Relaxed point defects in CdCaO4 (P21/c)

Each is one defect in a periodic cell, named by the atoms that it adds and removes. Nearby atoms may have rearranged, and its site needn't be the most stable one. Unless it was free, the lattice is the bulk crystal's, which may come from another functional.

One Ca vacancy (Ca15Cd16O64, charge -2), loosely relaxed in r2SCAN:
95
Lattice="-0.0231 0 10.7722 10.6893 0 5.4004 -0.0116 10.7062 5.3861" pbc="T T T"
Cd 0.05 0.041 0.062
Cd 0.077 2.683 2.729
O 5.506 0.464 3.103
O 3.252 3.073 3.281
O 7.522 0.244 4.893
O 5.782 3.087 4.909
O 2.214 5.71 4.909
O 0.408 3.141 5.003
O 0.355 8.509 4.964
Cd 0.014 5.395 5.446
Ca 7.993 2.494 5.459
Ca 2.679 2.69 5.47
O 2.252 0.45 5.557
O 4.98 2.198 5.809
O 3.111 4.997 5.868
O 5.813 4.839 7.547
O 2.079 7.656 7.495
O 0.408 4.896 7.68
O 7.517 7.589 7.698
O 7.606 2.169 7.766
O 2.272 2.336 7.75
Cd 5.258 8.02 8.05
Ca 2.664 0.002 8.112
Cd 0.019 2.649 8.141
Cd 5.369 2.659 8.066
Ca 8.014 5.362 8.077
Ca 2.677 5.508 8.123
O 4.988 0.442 8.414
O 8.506 3.131 8.466
O 3.197 3.238 8.502
O 5.026 5.725 8.453
O 10.207 5.873 8.63
O 3.074 7.856 8.571
O 10.308 0.576 8.743
O 2.102 0.639 10.298
O 5.808 3.138 10.315
O 5.736 8.442 10.28
O 7.527 0.438 10.413
O 0.376 3.149 10.38
O 2.091 5.65 10.384
O 7.632 5.864 10.355
O 0.367 8.427 10.383
Cd 5.244 0.047 10.699
Ca 8.093 2.694 10.713
Ca 2.666 2.816 10.729
Cd 5.433 5.379 10.725
Ca 8.027 8.212 10.72
Cd 5.269 10.662 10.72
Ca 2.635 7.916 10.814
Cd 0.059 10.667 10.858
O 4.925 2.281 11.165
O 8.478 4.965 11.197
O 3.219 5.067 11.167
O 4.922 7.56 11.163
O 10.313 2.227 11.295
O 10.24 7.623 11.266
O 3.197 10.09 11.315
O 8.49 10.464 11.286
O 7.503 7.592 12.945
O 7.619 2.453 12.972
O 2.236 2.864 12.979
O 5.721 4.916 12.997
O 2.093 7.466 13.031
O 5.861 10.258 12.988
O 0.271 4.98 13.092
O 10.503 10.249 13.082
O 0.341 10.267 13.139
Ca 7.844 0.115 13.376
Cd 5.338 2.666 13.411
Ca 2.618 5.211 13.423
Cd 5.287 8.046 13.401
Ca 8.001 5.335 13.477
Cd 10.656 8.045 13.536
Ca 8.145 10.597 13.575
O 3.03 8.35 13.786
O 4.891 5.807 13.866
O 10.137 0.439 13.958
O 8.491 3.085 14.006
O 10.276 5.794 13.952
O 8.37 8.259 13.962
O 5.66 8.486 15.648
O 7.514 5.742 15.746
O 3.056 10.247 15.895
Cd 5.29 5.311 16.096
Ca 2.629 8.008 16.077
Cd 10.56 5.334 16.22
Ca 7.888 8.011 16.223
O 4.898 7.563 16.55
O 8.468 10.262 16.543
O 8.361 4.84 16.582
O 10.171 7.569 16.63
O 10.26 2.266 16.669
O 5.673 10.137 18.212
Cd 10.616 8.052 18.877
O 8.385 8.543 19.192

One Cd vacancy (Ca16Cd15O64, charge -2), loosely relaxed in r2SCAN:
95
Lattice="-0.0231 0 10.7722 10.6893 0 5.4004 -0.0116 10.7062 5.3861" pbc="T T T"
O 2.278 2.338 2.351
Cd 0.005 2.69 2.649
O 4.81 0.384 3.067
O 3.206 3.127 3.211
O 2.226 0.26 4.827
O 0.434 3.111 4.908
O 0.308 8.351 4.948
O 7.332 0.612 5.018
O 5.824 3.141 4.972
O 2.223 5.69 4.959
Cd -0.008 -0.001 5.386
Cd 5.235 0.004 5.373
Ca 2.651 2.532 5.402
Ca 2.559 7.972 5.351
O 4.941 2.29 5.83
O 3.115 4.852 5.82
O 5.717 4.884 7.646
O 7.601 2.231 7.692
O 2.24 2.319 7.695
O 0.417 4.912 7.654
O 2.203 7.612 7.651
O 0.157 10.261 7.686
Ca 2.465 10.69 7.799
Cd 5.299 8.105 8.043
Cd 5.36 2.616 8.09
Cd -0.001 2.676 8.118
Ca 2.691 5.328 8.097
Ca 7.975 5.376 8.099
Ca 2.486 0.06 8.365
O 4.881 0.406 8.523
O 8.467 3.122 8.528
O 4.956 5.825 8.529
O 10.256 5.772 8.533
O 3.086 8.477 8.493
O 3.16 3.078 8.594
O 10.264 0.538 8.659
O 7.607 0.243 10.195
O 5.773 3.116 10.344
O 0.417 3.275 10.288
O 0.324 8.454 10.312
O 5.718 8.469 10.326
O 7.563 5.751 10.389
O 2.237 5.887 10.357
O 2.334 0.403 10.692
Ca 8.061 8.042 10.726
Ca 8.026 2.511 10.766
Ca 2.593 2.67 10.831
Cd 10.669 5.278 10.782
Cd -0.01 5.43 10.771
Cd 5.33 5.355 10.776
Ca 2.628 8.205 10.783
O 8.319 10.316 10.878
O 4.935 2.239 11.229
O 10.332 2.252 11.24
O 8.421 4.826 11.198
O 3.096 4.958 11.159
O 4.879 7.592 11.209
O 10.243 7.437 11.262
O 3.052 10.469 11.362
O 0.402 10.167 12.898
O 0.404 4.93 13.018
O 5.699 4.884 13.025
O 2.193 7.585 13.017
O 7.497 7.622 12.963
O 5.78 10.3 13.033
O 7.571 2.233 13.053
Ca 8.178 10.642 13.201
Cd 10.66 8.027 13.435
Cd 5.363 2.602 13.512
Ca 2.682 5.335 13.451
Ca 7.965 5.37 13.465
Cd 5.295 8.09 13.462
Ca 8.189 0.017 13.744
O 10.499 0.441 13.868
O 8.454 3.087 13.907
O 4.938 5.824 13.91
O 10.242 5.795 13.899
O 8.419 8.381 13.86
O 3.055 8.467 13.868
O 7.543 5.851 15.74
O 5.716 8.417 15.722
Ca 8.107 2.715 16.208
Cd 5.316 5.35 16.162
Ca 8.005 8.167 16.153
Cd 5.42 10.704 16.182
O 3.317 10.09 16.52
O 10.367 2.351 16.606
O 8.435 5.004 16.593
O 4.84 7.563 16.583
O 10.223 7.595 16.647
O 8.432 10.437 16.722
O 7.457 7.584 18.347
O 5.841 10.324 18.481
Cd 10.657 8.014 18.906
O 8.384 8.37 19.208

One Cd vacancy (Ca16Cd15O64, charge -4), loosely relaxed in r2SCAN:
95
Lattice="-0.0231 0 10.7722 10.6893 0 5.4004 -0.0116 10.7062 5.3861" pbc="T T T"
Ca 2.346 0.058 2.453
O 4.74 0.341 3.07
O 3.089 3.088 3.164
O 5.601 3.016 4.757
O 2.208 0.302 4.887
O 0.397 3.104 4.888
O 2.204 5.762 4.956
O 0.388 8.313 4.958
O 7.353 0.767 5.131
Cd 5.265 0.02 5.383
Ca 2.592 2.569 5.417
Cd -0.012 5.299 5.358
Ca 2.624 8.025 5.42
Cd 5.344 5.278 5.525
O 4.811 2.205 5.721
Ca 7.807 3.056 5.671
O 3.075 4.873 5.786
O 6.386 4.235 7.054
O 0.444 4.895 7.637
O 0.063 10.197 7.595
O 2.178 2.252 7.719
O 2.17 7.593 7.673
O 7.483 7.668 7.766
O 7.784 2.042 7.961
Cd 5.426 2.635 8.025
Cd 10.677 2.755 7.986
Ca 2.791 5.363 8.101
Cd 5.224 8.061 8.125
Ca 7.793 5.396 8.193
Ca 2.626 0.022 8.29
O 2.966 8.604 8.431
O 4.969 0.442 8.543
O 3.172 3.073 8.478
O 8.543 3.193 8.521
O 10.196 5.796 8.511
O 10.467 0.525 8.654
O 4.826 6.02 8.656
O 7.667 0.194 10.27
O 5.728 3.123 10.335
O 0.391 3.224 10.318
O 2.187 5.846 10.343
O 0.455 8.493 10.295
O 5.729 8.517 10.428
O 2.326 0.418 10.576
Ca 7.996 2.484 10.638
O 7.562 5.78 10.552
Ca 2.62 2.687 10.704
Cd 5.248 5.416 10.664
Ca 2.717 8.123 10.72
Ca 8.052 8.078 10.701
Cd 0.011 5.404 10.753
O 8.226 10.33 10.88
O 8.476 4.754 11.143
O 4.911 2.186 11.174
O 10.287 2.243 11.218
O 3.029 4.956 11.196
O 10.227 7.47 11.253
O 3.062 10.382 11.327
O 4.928 7.658 11.353
O 5.567 4.873 12.949
O 7.536 2.286 12.959
O 2.186 2.375 12.97
O 2.268 7.626 13.011
O 7.613 7.672 12.987
O 0.483 10.223 12.967
O 0.458 5.017 13.051
O 5.849 10.308 13.061
Ca 8.318 10.562 13.229
Ca 7.863 5.314 13.319
Cd 5.276 2.552 13.398
Cd 10.6 2.689 13.541
Ca 2.764 5.359 13.482
Cd 10.658 7.949 13.476
Cd 0.019 8.032 13.502
Cd 5.396 8.095 13.53
Ca 8.089 0.118 13.81
O 10.358 0.46 13.786
O 10.174 5.719 13.846
O 8.36 3.062 13.947
O 3.127 8.436 13.932
O 5.018 5.826 13.976
O 8.467 8.334 14.016
O 7.56 5.682 15.578
O 5.784 8.416 15.752
Cd 5.464 10.659 16.198
Cd 10.635 10.671 16.237
Ca 8.039 7.897 16.291
O 10.084 2.536 16.594
O 4.903 7.543 16.588
O 10.355 7.636 16.624
O 3.298 10.183 16.572
O 8.537 5.433 16.673
O 8.432 10.239 16.764
O 5.774 10.265 18.508
O 8.478 8.499 19.239

One Cd vacancy (Ca16Cd15O64, charge -1, atomic moments summing to 0.9 μB), loosely relaxed in r2SCAN:
95
Lattice="-0.0231 0 10.7722 10.6893 0 5.4004 -0.0116 10.7062 5.3861" pbc="T T T"
O 2.257 2.332 2.33
Cd 0.006 2.687 2.666
O 4.826 0.394 3.069
O 3.179 3.12 3.195
O 2.204 0.279 4.833
O 0.417 3.106 4.92
O 0.317 8.352 4.933
O 7.341 0.601 5.035
O 5.806 3.142 4.973
O 2.203 5.689 4.952
Ca 2.587 7.97 5.348
Cd -0.01 -0.001 5.384
Cd 5.23 0.009 5.375
Ca 2.666 2.539 5.393
O 4.94 2.289 5.837
O 3.104 4.867 5.814
O 5.716 4.883 7.642
O 2.189 7.612 7.638
O 7.607 2.247 7.694
O 2.218 2.306 7.686
O 0.407 4.908 7.659
O 0.19 10.251 7.692
Ca 2.505 10.695 7.806
Cd 5.307 8.093 8.042
Cd 5.364 2.623 8.092
Cd -0.005 2.681 8.113
Ca 2.706 5.337 8.096
Ca 7.971 5.365 8.101
Ca 2.537 0.049 8.354
O 4.899 0.417 8.525
O 8.481 3.115 8.542
O 4.962 5.822 8.53
O 10.274 5.778 8.533
O 3.082 8.466 8.477
O 10.272 0.507 8.629
O 3.14 3.074 8.572
O 7.616 0.249 10.217
O 5.757 3.122 10.344
O 0.397 3.25 10.32
O 2.218 5.878 10.348
O 0.33 8.468 10.323
O 5.705 8.477 10.318
O 7.568 5.733 10.388
O 2.346 0.421 10.667
Ca 8.03 8.029 10.734
Ca 8.001 2.519 10.771
Ca 2.625 2.684 10.825
Cd 10.663 5.283 10.786
Cd -0.009 5.425 10.77
Cd 5.329 5.357 10.777
Ca 2.658 8.195 10.772
O 8.309 10.295 10.901
O 4.949 2.232 11.236
O 10.327 2.237 11.233
O 8.437 4.834 11.207
O 3.089 4.976 11.162
O 10.262 7.459 11.233
O 4.895 7.588 11.208
O 3.042 10.464 11.342
O 0.393 10.199 12.927
O 0.386 4.926 13.021
O 5.693 4.884 13.024
O 2.18 7.591 13.005
O 7.518 7.628 12.983
O 5.759 10.289 13.028
O 7.573 2.245 13.069
Ca 8.125 10.654 13.215
Ca 2.687 5.339 13.449
Cd 10.661 8.024 13.442
Cd 5.35 2.612 13.515
Ca 7.952 5.37 13.462
Cd 5.3 8.082 13.457
Ca 8.148 0.011 13.739
O 10.467 0.454 13.861
O 8.466 3.089 13.919
O 4.939 5.822 13.912
O 10.254 5.796 13.896
O 8.441 8.395 13.869
O 3.05 8.452 13.864
O 7.554 5.836 15.742
O 5.717 8.418 15.715
Ca 8.076 2.721 16.214
Cd 5.319 5.349 16.163
Ca 7.994 8.159 16.158
Cd 5.43 10.7 16.177
O 3.312 10.1 16.502
O 10.354 2.35 16.623
O 8.454 5.007 16.599
O 4.857 7.561 16.582
O 10.243 7.6 16.637
O 8.453 10.419 16.72
O 7.481 7.588 18.363
O 5.825 10.312 18.478
Cd 10.653 8.018 18.892
O 8.403 8.376 19.227

One Cd vacancy (Ca16Cd15O64, charge -3, atomic moments summing to 0.9 μB), loosely relaxed in r2SCAN:
95
Lattice="-0.0231 0 10.7722 10.6893 0 5.4004 -0.0116 10.7062 5.3861" pbc="T T T"
Ca 2.37 0.06 2.448
O 4.76 0.36 3.07
O 3.09 3.091 3.164
O 5.6 3.014 4.768
O 2.197 0.31 4.885
O 0.393 3.106 4.902
O 2.197 5.753 4.958
O 0.387 8.323 4.955
O 7.348 0.756 5.122
Cd 5.26 0.01 5.384
Ca 2.601 2.57 5.412
Ca 2.636 8.019 5.411
Cd 5.339 5.293 5.501
O 4.829 2.202 5.72
Ca 7.815 3.034 5.674
O 3.08 4.876 5.786
O 6.374 4.235 7.035
O 0.432 4.89 7.641
O 0.065 10.205 7.607
O 2.173 2.253 7.716
O 2.168 7.601 7.669
O 7.494 7.664 7.764
O 7.778 2.049 7.938
Cd 5.423 2.635 8.036
Cd 10.681 2.75 8.016
Ca 2.792 5.364 8.097
Cd 5.235 8.054 8.125
Ca 7.803 5.396 8.198
Ca 2.642 0.018 8.283
O 2.971 8.595 8.438
O 4.975 0.452 8.538
O 3.166 3.073 8.477
O 8.539 3.186 8.517
O 10.221 5.799 8.508
O 10.45 0.524 8.654
O 4.84 6 8.653
O 7.663 0.202 10.277
O 5.716 3.126 10.33
O 0.366 3.217 10.331
O 2.185 5.839 10.338
O 0.443 8.492 10.308
O 5.718 8.519 10.423
O 7.563 5.772 10.54
O 2.339 0.423 10.566
Ca 7.986 2.49 10.644
Ca 2.628 2.69 10.713
Cd 0.011 5.413 10.746
Cd 5.259 5.414 10.678
Ca 2.723 8.123 10.729
Ca 8.038 8.069 10.705
Cd 10.67 5.306 10.762
O 8.223 10.333 10.884
O 8.483 4.763 11.147
O 4.919 2.188 11.176
O 10.293 2.236 11.217
O 3.031 4.964 11.198
O 10.238 7.48 11.239
O 4.932 7.654 11.346
O 3.056 10.386 11.316
O 7.535 2.294 12.976
O 2.182 2.375 12.976
O 5.573 4.871 12.954
O 0.444 5.001 13.042
O 2.255 7.626 13.01
O 7.613 7.676 12.992
O 0.462 10.243 12.98
O 5.829 10.302 13.058
Ca 8.293 10.559 13.242
Ca 7.865 5.322 13.319
Cd 5.273 2.565 13.394
Cd 10.6 2.694 13.528
Ca 2.762 5.362 13.483
Cd 0.017 8.037 13.506
Cd 10.655 7.958 13.47
Cd 5.393 8.087 13.527
Ca 8.07 0.108 13.795
O 10.355 0.47 13.797
O 10.187 5.729 13.847
O 3.12 8.432 13.926
O 8.367 3.066 13.955
O 5.012 5.82 13.971
O 8.476 8.33 14.018
O 7.561 5.686 15.583
O 5.782 8.414 15.749
Cd 5.468 10.659 16.194
Cd 10.637 10.672 16.23
Ca 8.035 7.905 16.288
O 10.111 2.511 16.609
O 4.912 7.542 16.591
O 10.359 7.633 16.633
O 3.302 10.181 16.561
O 8.535 5.414 16.674
O 8.442 10.241 16.755
O 5.761 10.257 18.509
O 8.481 8.497 19.244

One O vacancy (Ca16Cd16O63, charge -2), relaxed in r2SCAN:
95
Lattice="-0.0231 0 10.7722 10.6893 0 5.4004 -0.0116 10.7062 5.3861" pbc="T T T"
Ca 2.709 0.158 2.655
Cd 0.05 2.728 2.675
O 2.9 2.583 2.845
O 5.022 0.388 3.171
O 5.702 3.111 4.92
O 2.243 0.3 4.981
O 7.583 0.375 5.031
O 0.379 3.134 4.951
O 2.22 5.78 5.025
O 0.472 8.545 5.019
Ca 2.689 2.588 5.202
Cd 0.002 0.009 5.42
Ca 7.962 2.643 5.423
Cd 5.355 5.38 5.414
O 3.156 4.832 5.705
O 4.935 2.199 5.832
O 2.184 2.396 7.53
O 0.339 4.911 7.594
O 5.737 4.887 7.638
O 7.526 2.16 7.666
O 2.286 7.594 7.708
O 0.417 10.301 7.675
O 7.477 7.567 7.815
Ca 2.635 5.223 7.982
Ca 8.071 5.326 8.003
Cd 5.281 2.664 8.099
Cd 5.277 8.044 8.13
Cd 0.044 8.036 8.17
Ca 2.615 0.182 8.263
O 8.476 3.051 8.401
O 4.921 0.428 8.513
O 4.881 5.77 8.493
O 10.348 0.538 8.565
O 3.04 2.966 8.63
O 3.101 8.528 8.554
O 9.77 6.267 8.983
O 0.26 2.979 10.148
O 7.567 0.508 10.25
O 2.279 5.746 10.225
O 5.647 3.109 10.321
O 7.481 5.423 10.309
Ca 8.235 7.731 10.412
O 5.881 8.431 10.354
O 0.415 8.492 10.373
O 2.186 0.616 10.602
Ca 7.954 2.829 10.675
Cd 10.645 5.419 10.733
Cd 5.355 0.072 10.763
Cd 0.031 5.298 10.811
Cd 5.341 5.367 10.789
Cd 5.352 10.62 10.815
Cd 10.651 10.693 10.782
Ca 2.677 7.992 10.858
Ca 2.416 2.971 11.122
O 8.458 10.098 11.112
O 10.207 2.232 11.18
O 4.76 2.263 11.171
O 3.211 5.191 11.243
O 4.981 7.608 11.221
O 3.115 10.299 11.345
O 8.431 5.021 11.379
O 10.379 7.722 11.388
O 0.921 4.37 12.519
O 7.354 2.407 12.906
O 7.616 7.664 12.991
O 0.435 10.2 13.023
O 5.709 4.912 13.099
O 5.787 10.272 13.064
O 2.26 7.573 13.154
Cd 5.116 2.681 13.442
Cd 10.61 2.669 13.372
Ca 8.095 10.571 13.399
Ca 7.942 0.231 13.491
Ca 2.646 5.226 13.546
Cd 0 7.97 13.504
Cd 5.377 8.047 13.479
Ca 7.991 5.391 13.62
O 10.292 0.403 13.876
O 8.329 2.98 13.886
O 3.129 8.539 13.906
O 4.909 5.842 13.962
O 10.294 5.784 13.964
O 8.468 8.332 14.039
O 5.77 8.5 15.759
O 7.518 5.892 15.86
Ca 2.665 8.045 16.177
Ca 8.035 8.146 16.389
O 10.189 2.161 16.538
O 8.447 4.9 16.485
O 10.313 7.549 16.624
O 4.919 7.619 16.621
O 3.111 10.31 16.572
O 8.423 10.454 16.588
O 5.747 10.236 18.367
O 8.358 8.686 18.961

One interstitial Ca atom (Ca17Cd16O64, charge +2), loosely relaxed in r2SCAN:
97
Lattice="-0.0231 0 10.7722 10.6893 0 5.4004 -0.0116 10.7062 5.3861" pbc="T T T"
O 2.254 2.257 2.822
O 4.917 0.571 3.097
O 7.566 0.441 4.982
O 0.352 3.122 5.023
O 5.856 3.151 4.968
O 0.325 8.373 5.013
O 2.131 0.414 5.167
Cd 5.356 0.079 5.339
Ca 8.127 2.649 5.448
Ca 2.65 2.699 5.392
O 2.131 6.017 5.37
O 3.169 4.982 5.639
O 4.948 2.277 5.771
O 2.165 2.003 7.595
O 5.814 4.994 7.648
O 7.549 2.259 7.703
O 0.378 4.83 7.697
O 2.145 7.671 7.692
O 0.387 10.286 7.69
Ca 2.642 5.432 7.867
Cd 5.362 2.791 7.966
O 3.045 3.15 7.988
Ca 8.116 5.445 8.078
Cd 5.357 8.066 8.081
Cd 10.617 2.618 8.229
Ca 2.639 10.678 8.314
O 10.173 0.41 8.547
O 8.437 3.159 8.494
O 10.555 5.72 8.481
O 4.899 5.825 8.492
O 3.143 8.436 8.483
O 8.439 8.44 8.536
O 4.689 0.587 8.641
Ca 2.883 1.747 9.737
O 0.739 2.937 10.347
O 5.487 3.189 10.306
O 2.271 5.454 10.294
O 7.569 5.784 10.311
O 5.795 8.611 10.294
O 7.465 0.483 10.355
O 0.362 8.475 10.363
Ca 2.625 7.804 10.647
Ca 7.866 2.75 10.746
Cd 5.364 5.468 10.739
Cd 5.312 0.043 10.841
Cd 10.573 -0.001 10.814
Ca 7.987 8.049 10.805
O 3.163 10.086 10.804
Cd 10.611 10.633 10.844
Cd 10.635 5.32 10.853
O 10.135 2.246 11.226
O 4.534 2.458 11.216
O 8.422 4.96 11.211
O 4.967 7.729 11.166
O 10.188 7.491 11.286
O 8.401 10.32 11.272
O 3.189 5.666 11.464
Ca 2.388 3.647 11.829
O 0.591 4.812 12.925
O 2.115 7.965 12.945
O 7.538 2.305 13.025
O 5.755 4.935 12.967
Ca 2.664 10.288 13.039
O 7.537 7.633 13.075
O 0.298 10.301 13.068
O 5.427 10.385 13.097
Cd 5.353 8.03 13.436
Ca 7.971 0.029 13.484
Cd 10.63 2.63 13.46
Cd 5.338 2.769 13.504
Ca 8.001 5.343 13.487
Cd 10.624 8.04 13.498
Ca 7.859 10.686 13.501
O 8.427 3.079 13.941
Ca 2.6 5.824 13.909
O 4.964 5.802 13.884
O 8.437 8.473 13.913
O 10.212 0.464 14.002
O 3.116 3.408 13.966
O 10.279 5.759 13.957
O 3.148 8.145 14
O 2.073 10.436 15.489
O 5.674 8.547 15.691
O 7.62 5.769 15.766
Cd 10.649 5.367 16.133
Cd 5.388 5.396 16.153
Ca 7.964 8.056 16.158
Ca 2.645 8.302 16.299
O 8.5 4.917 16.614
O 4.904 7.627 16.589
O 8.333 10.332 16.585
O 10.482 2.208 16.665
O 10.256 7.569 16.655
O 2.988 10.654 16.661
O 7.52 7.661 18.409
O 5.674 10.349 18.399
Cd 10.599 8.075 18.913

One interstitial Cd atom (Ca16Cd17O64, charge +2), loosely relaxed in r2SCAN:
97
Lattice="-0.0231 0 10.7722 10.6893 0 5.4004 -0.0116 10.7062 5.3861" pbc="T T T"
O 4.486 0.314 3.025
O 3.122 2.964 3.317
O 7.57 0.375 4.89
O 5.771 3.06 4.918
O 0.424 3.128 4.999
O 2.142 5.769 4.962
O 0.408 8.573 4.98
Ca 8.043 2.632 5.395
O 2.29 0.438 5.496
Ca 2.682 2.764 5.649
O 3.161 5.028 5.748
O 4.957 2.14 5.764
O 5.806 4.801 7.562
O 0.387 4.939 7.633
O 2.257 7.921 7.591
O 0.734 10.488 7.635
O 7.607 2.253 7.679
O 2.125 2.293 7.909
Ca 2.654 5.592 7.92
Ca 2.644 0.002 7.953
Cd 5.393 2.618 8.005
O 3.196 3.321 8.026
Cd 5.376 7.959 8.013
Ca 8.13 0.029 8.139
Ca 7.99 5.388 8.077
Cd 10.646 2.809 8.154
O 4.915 0.432 8.448
O 4.993 5.695 8.437
O 10.217 5.912 8.541
O 10.494 0.519 8.557
O 8.437 3.129 8.552
O 3.196 7.731 8.742
Ca 2.423 9.768 9.069
O 2.213 0.607 10.179
O 2.127 5.389 10.19
O 5.738 8.49 10.249
O 0.573 8.616 10.174
Ca 2.741 3.065 10.278
O 5.445 3.077 10.335
O 7.557 5.802 10.349
O 7.545 0.469 10.379
O 0.357 3.076 10.367
Cd 5.362 5.408 10.71
Ca 8.004 8.101 10.738
Ca 7.851 2.75 10.777
Cd 10.634 5.378 10.772
Cd 5.355 10.659 10.778
Cd 10.631 0.111 10.877
Ca 2.56 7.549 11.104
O 10.166 2.307 11.217
O 8.45 4.962 11.198
O 4.937 7.627 11.165
O 10.278 7.658 11.224
O 3.155 9.962 11.192
O 8.453 10.358 11.23
O 4.75 2.132 11.283
O 3.142 5.232 11.264
Cd 2.732 0.974 12.445
O 2.167 2.953 12.902
O 7.473 2.262 13.027
O 5.676 4.882 12.95
O 0.352 5.05 13.039
O 7.623 7.666 13.012
O 5.844 10.299 13.027
O 0.324 10.297 13.052
Ca 7.944 5.371 13.444
O 2.188 7.494 13.369
Cd 10.645 8.008 13.406
Cd 5.397 8.058 13.438
Cd 5.302 2.667 13.497
Cd 10.559 2.729 13.484
Cd -0.024 8.087 13.51
Ca 2.689 5.188 13.576
O 3.193 8.5 13.813
O 10.137 0.474 13.878
O 8.348 3.102 13.893
O 4.957 5.823 13.869
O 10.25 5.814 13.925
O 8.506 8.468 13.905
O 7.558 5.76 15.714
O 5.843 8.434 15.715
Ca 2.653 7.982 15.982
Cd 5.34 10.636 16.043
Cd 10.655 0.065 16.093
Cd 5.362 5.338 16.117
Cd 10.612 5.296 16.169
Ca 8.135 7.969 16.156
O 3.062 10.257 16.247
O 4.927 7.59 16.546
O 10.604 7.664 16.533
O 8.438 10.258 16.516
O 8.44 4.942 16.592
O 10.28 2.214 16.712
O 7.565 7.654 18.387
O 5.464 10.248 18.385
Ca 7.861 10.693 18.756
O 8.449 8.492 19.245

One interstitial Cd atom (Ca16Cd17O64, charge -2), loosely relaxed in r2SCAN:
97
Lattice="-0.0231 0 10.7722 10.6893 0 5.4004 -0.0116 10.7062 5.3861" pbc="T T T"
Ca 2.789 0.074 2.666
O 5.062 0.47 3.164
O 2.123 5.554 4.789
O 5.724 3.201 4.949
O 2.247 0.484 4.957
O 0.5 8.602 4.986
O 7.492 0.443 5.231
O 0.422 3.11 5.183
Ca 7.972 2.722 5.453
Ca 2.738 2.859 5.473
Cd 0.024 0.092 5.569
Ca 2.559 7.74 5.581
O 4.955 2.146 5.678
O 3.023 5.225 5.94
O 9.729 1.72 6.386
O 0.172 5.013 7.461
O 2.283 1.981 7.63
O 5.687 4.943 7.641
Ca 8.175 0.051 7.723
O 7.475 2.301 7.722
O 0.478 10.372 7.81
Cd 5.36 2.649 7.884
O 3.194 3.13 7.887
O 2.21 7.605 7.953
Cd 0.057 2.694 8.102
Ca 8.045 5.333 8.074
Cd 5.329 7.93 8.085
Ca 2.332 5.264 8.371
O 4.86 0.439 8.549
Cd 10.326 2.688 8.534
O 4.731 5.714 8.505
O 3.208 8.558 8.514
O 8.174 3.1 8.749
O 10.297 0.405 8.776
O 9.64 6.412 9.088
O 1.174 3.612 9.711
O 7.569 0.186 10.107
Ca 3.287 2.617 10.19
O 5.576 3.11 10.211
O 5.848 8.384 10.32
O 2.25 0.493 10.404
O 7.392 5.607 10.385
O 0.304 8.574 10.404
Ca 8.272 7.745 10.462
Cd 10.548 5.366 10.661
O 2.343 5.923 10.701
Ca 2.596 8.161 10.71
Cd 0.007 5.35 10.787
Cd 5.293 5.436 10.808
Cd 5.307 10.566 10.788
Cd 10.645 10.689 10.835
Ca 7.744 2.419 10.922
O 8.398 10.011 10.862
O 3.202 4.793 11.119
O 8.279 4.731 11.195
O 4.865 7.674 11.206
O 3.109 10.365 11.233
O 5.334 2.079 11.271
O 10.13 2.271 11.338
O 10.536 7.708 11.388
Cd 0.877 2.701 11.596
O 2.747 2.224 12.666
O 0.411 4.477 12.836
O 7.64 7.61 12.88
O 2.222 7.832 13.031
O 5.786 4.948 13.064
O 0.352 10.244 13.131
O 5.725 10.275 13.081
O 7.549 2.359 13.248
Ca 2.487 5.394 13.26
Cd 5.432 7.971 13.447
Cd 5.288 2.763 13.5
Ca 8.105 5.359 13.459
Cd 10.655 8.173 13.569
Ca 2.648 10.412 13.555
Ca 7.891 0.101 13.704
O 3.07 3.1 13.839
O 8.409 8.474 13.835
O 4.831 5.774 13.872
O 10.354 5.922 13.942
O 10.224 0.472 13.963
O 8.544 3.13 14.042
O 3.193 8.228 14.101
O 7.538 5.888 15.715
O 5.791 8.38 15.713
Cd 5.33 10.534 16.11
Cd 5.292 5.432 16.153
Ca 8.088 8.266 16.204
O 8.44 5.003 16.526
O 3.059 10.181 16.534
O 4.86 7.613 16.58
O 10.302 7.561 16.66
O 8.379 10.6 16.717
O 7.439 7.538 18.327
O 5.703 10.23 18.374
Cd 10.603 8.005 18.917
O 8.241 8.61 18.963
